Relaxed structures: R-3m MgAl2Se4(0001) on Fm-3m UN2(111)

1 cell of MgAl2Se4(0001) on 1 of UN2(111), with [11-20] along [10-1]; the film is strained by −4.1% and −4.1% in the plane and +2.6% along its normal. The learned potential PET-MAD placed the film on the substrate, for up to three pairs of terminations. DFT then relaxed up to 6 Å on each side of the interface, with the rest of the substrate held and the rest of the film rigid, and the same atoms of each slab alone.

The interface (4 Al, 2 Mg, 16 N, 8 Se and 8 U atoms), relaxed in r2SCAN+rVV10:
38
Lattice="3.7138 0 0 -1.8569 3.2163 0 0 0 61.44" pbc="T T F"
N 1.858 1.074 6.708
U -0.001 2.143 7.47
N 1.858 3.213 8.214
N 0.002 2.142 9.74
U 1.855 3.215 10.475
N 1.857 1.07 11.228
N 0 0 12.706
U 1.857 1.072 13.464
N 0 2.144 14.222
N 1.857 1.072 15.739
U 0 2.144 16.497
N 0 0 17.255
N 0 2.144 18.771
U 0 0 19.529
N 1.857 1.072 20.287
N 0 0 21.803
U 1.857 1.072 22.561
N 0 2.144 23.319
N 1.857 1.072 24.83
U 0 2.144 25.584
N 0 0 26.346
N 0 2.144 27.852
U 0 0.001 28.601
N 1.857 1.072 29.341
Se 0.001 0 31.913
Al 0.001 2.144 33.023
Se 0 2.144 35.296
Mg 0 0 36.787
Se 1.857 1.072 38.264
Al 1.857 1.073 40.537
Se 0 0.001 41.635
Se 1.857 1.073 45.136
Al 0 0 46.235
Se 0 0.001 48.505
Mg 1.857 1.073 49.983
Se 0.001 2.143 51.468
Al 0.004 2.123 53.742
Se 1.862 1.051 54.873

The slab of Fm-3m UN2(111) alone (16 N and 8 U atoms), relaxed in r2SCAN+rVV10:
24
Lattice="3.7138 0 0 -1.8569 3.2163 0 0 0 35.84" pbc="T T F"
N 1.858 1.074 6.61
U -0.001 2.143 7.372
N 1.858 3.213 8.116
N 0.002 2.142 9.642
U 1.855 3.215 10.377
N 1.857 1.07 11.13
N 0 0 12.608
U 1.857 1.072 13.367
N 0 2.144 14.125
N 1.857 1.072 15.641
U 0 2.144 16.399
N 0 0 17.157
N 0 2.144 18.673
U 0 0 19.431
N 1.857 1.072 20.189
N 0 0 21.705
U 1.857 1.072 22.463
N 0 2.144 23.222
N 1.857 1.072 24.737
U 0 2.144 25.495
N 0 0 26.259
N 0 2.144 27.766
U 0 0 28.52
N 1.857 1.072 29.268

The strained slab of R-3m MgAl2Se4(0001) alone (4 Al, 2 Mg and 8 Se atoms), relaxed in r2SCAN+rVV10:
14
Lattice="3.7138 0 0 -1.8569 3.2163 0 0 0 36" pbc="T T F"
Se 3.7 0.021 6.508
Al -0.017 2.163 7.64
Se 0.001 2.152 9.913
Mg 0 0.004 11.405
Se 1.857 1.075 12.883
Al 1.857 1.076 15.155
Se 0 0.004 16.253
Se 1.857 1.076 19.755
Al -0.001 0.004 20.853
Se 0 0.004 23.124
Mg 1.857 1.076 24.601
Se 0.001 2.146 26.086
Al 0.004 2.126 28.36
Se 1.862 1.054 29.491
